Relaxed surfaces of CaMg2Cl6 (P-31m)

Miller indices refer to the conventional cell with roughly a = 6.6 Å, c = 5.9 Å. A slab's termination, or an adsorbate's site, needn't be the most stable one. Unless it was free, the lattice is the bulk crystal's, which may come from another functional.

A (0001) slab (3 Ca, 18 Cl and 6 Mg atoms), relaxed in r2SCAN+rVV10:
27
Lattice="6.521 0 0 -3.2605 5.6473 0 0 0 29.5375" pbc="T T F"
Cl 4.186 0 7.494
Cl 1.168 2.023 7.494
Cl -2.093 3.625 7.494
Ca 0 0 8.873
Mg 3.26 1.882 8.888
Mg 0 3.765 8.888
Cl 2.322 0 10.273
Cl -1.161 2.011 10.273
Cl 2.1 3.637 10.273
Cl 4.197 0 13.382
Cl 1.162 2.013 13.382
Cl -2.098 3.634 13.382
Ca 0 0 14.769
Mg 3.26 1.882 14.769
Mg 0 3.765 14.769
Cl 2.324 0 16.155
Cl -1.162 2.013 16.155
Cl 2.098 3.634 16.155
Cl 4.199 0 19.264
Cl 1.161 2.011 19.264
Cl -2.1 3.637 19.264
Mg 3.26 1.882 20.65
Mg 0 3.765 20.65
Ca 0 0 20.664
Cl 2.335 0 22.043
Cl -1.168 2.023 22.043
Cl 2.093 3.625 22.043

A (0001) slab (4 Ca, 24 Cl and 8 Mg atoms), relaxed in r2SCAN+rVV10 with the first 12 atoms held:
36
Lattice="6.521 0 0 -3.2605 5.6473 0 0 0 35.4092" pbc="T T F"
Ca 0 0 14.769
Mg 3.26 1.882 14.769
Mg 0 3.765 14.769
Cl 2.324 0 16.156
Cl -1.162 2.013 16.156
Cl 2.098 3.634 16.156
Cl 4.196 0 19.253
Cl 1.162 2.013 19.253
Cl -2.098 3.634 19.253
Ca 0 0 20.64
Mg 3.26 1.882 20.64
Mg 0 3.765 20.64
Cl 4.186 0 7.494
Cl 1.168 2.023 7.494
Cl -2.093 3.625 7.494
Ca 0 0 8.873
Mg 3.26 1.882 8.888
Mg 0 3.765 8.888
Cl 2.322 0 10.273
Cl -1.161 2.011 10.273
Cl 2.1 3.637 10.273
Cl 4.197 0 13.382
Cl 1.162 2.013 13.382
Cl -2.098 3.634 13.382
Cl 2.324 0 22.027
Cl -1.162 2.013 22.027
Cl 2.098 3.634 22.027
Cl 4.199 0 25.136
Cl 1.161 2.011 25.136
Cl -2.1 3.637 25.136
Ca 0 0 26.536
Mg 3.26 1.882 26.521
Mg 0 3.765 26.521
Cl 2.335 0 27.915
Cl -1.168 2.023 27.915
Cl 2.093 3.625 27.915
